Relaxed structures from a DFT study of the aqueous oxidation of the Si-C bond of Si(OH)3-CH2SiH3 (a cluster model of SiC or SiCO) by H2SO5; 3 further explicit waters, its parts already together, multistep oxidation

They can include metastable forms and fragments. Learned potentials proposed many of the starting structures.

The reactants' complex (1 C, 16 H, 11 O, 1 S and 2 Si atoms, singlet), relaxed in B3LYP-D4 in a continuum of water:
31
pbc="F F F"
O -1.136 -1.467 -0.571
Si -1.327 0.145 -0.776
O -2.129 0.805 0.527
O 0.123 0.923 -0.777
C -2.191 0.403 -2.38
Si -1.325 -0.211 -3.929
O -1.158 1.243 3.004
O 0.118 0.588 2.963
S 1.336 1.698 2.68
O 2.469 0.781 2.66
O 1.32 2.622 3.787
O 1.016 2.297 1.393
O 2.323 -0.568 -1.316
O 2.572 -1.344 1.058
O 0.181 -2.042 1.775
H -0.708 -1.775 0.262
H -3.044 0.521 0.687
H 0.429 1.43 0.013
H -3.179 -0.09 -2.331
H -2.377 1.485 -2.501
H 0.02 0.406 -4.063
H -2.117 0.139 -5.136
H -1.159 -1.686 -3.894
H -1.506 1.089 2.079
H 2.512 -1.027 0.055
H 1.545 0.04 -1.239
H 3.063 -0.02 -1.623
H 1.671 -1.745 1.305
H 2.636 -0.522 1.624
H 0.021 -2.84 2.304
H 0.002 -1.279 2.36

The products' complex (1 C, 16 H, 11 O, 1 S and 2 Si atoms, singlet), relaxed in B3LYP-D4 in a continuum of water:
31
pbc="F F F"
O -0.04 -0.847 2.357
Si -0.604 -1.533 1.005
O -0.765 -3.138 1.205
O -2.084 -1 0.523
C 0.298 -1.447 -1.607
Si 1.434 -2.9 -2.038
O 0.422 -1.095 -0.203
O 2.541 0.347 0.398
S 2.093 1.801 0.859
O 1.579 2.492 -0.322
O 3.3 2.384 1.403
O 1.034 1.593 1.867
O -0.586 1.964 -1.916
O -2.392 1.536 -0.193
O -1.424 2.802 1.783
H 0.355 0.056 2.289
H -0.045 -3.653 1.602
H -2.889 -1.382 0.909
H -0.753 -1.675 -1.847
H 0.576 -0.556 -2.189
H 2.838 -2.536 -1.726
H 1.301 -3.193 -3.487
H 1.055 -4.097 -1.247
H 1.746 -0.208 0.129
H -1.683 1.711 -0.936
H -0.745 2.772 -2.429
H 0.216 2.148 -1.369
H -2.339 0.563 0.04
H -2.056 2.054 0.641
H -0.52 2.415 1.866
H -1.863 2.623 2.63

An intermediate (1 C, 16 H, 11 O, 1 S and 2 Si atoms, singlet), relaxed in B3LYP-D4 in a continuum of water:
31
pbc="F F F"
O 1.422 -1.973 -1.742
Si 0.475 -0.922 -0.345
O -0.68 -2.096 -0.499
O 1.781 -1.187 0.644
C 0.419 0.584 -1.444
Si -0.998 0.572 -2.668
O -0.39 0.024 0.956
O -0.662 -0.764 2.142
S -2.303 -0.871 2.378
O -2.826 -1.518 1.183
O -2.783 0.493 2.54
O -2.312 -1.677 3.578
O 3.449 -0.817 -2.923
O 0.513 2.141 2.017
O -1.305 2.509 3.677
H 2.188 -1.542 -2.239
H -1.497 -1.967 0.024
H 2.456 -1.797 0.314
H 1.359 0.67 -2.012
H 0.321 1.501 -0.841
H -0.916 -0.605 -3.572
H -0.977 1.797 -3.512
H -2.306 0.525 -1.964
H 3.168 -0.054 -3.454
H -0.227 2.358 2.752
H 0.847 -2.398 -2.399
H 3.934 -1.387 -3.541
H 1.352 1.945 2.471
H 0.2 1.277 1.539
H -1.76 3.359 3.565
H -1.942 1.819 3.372
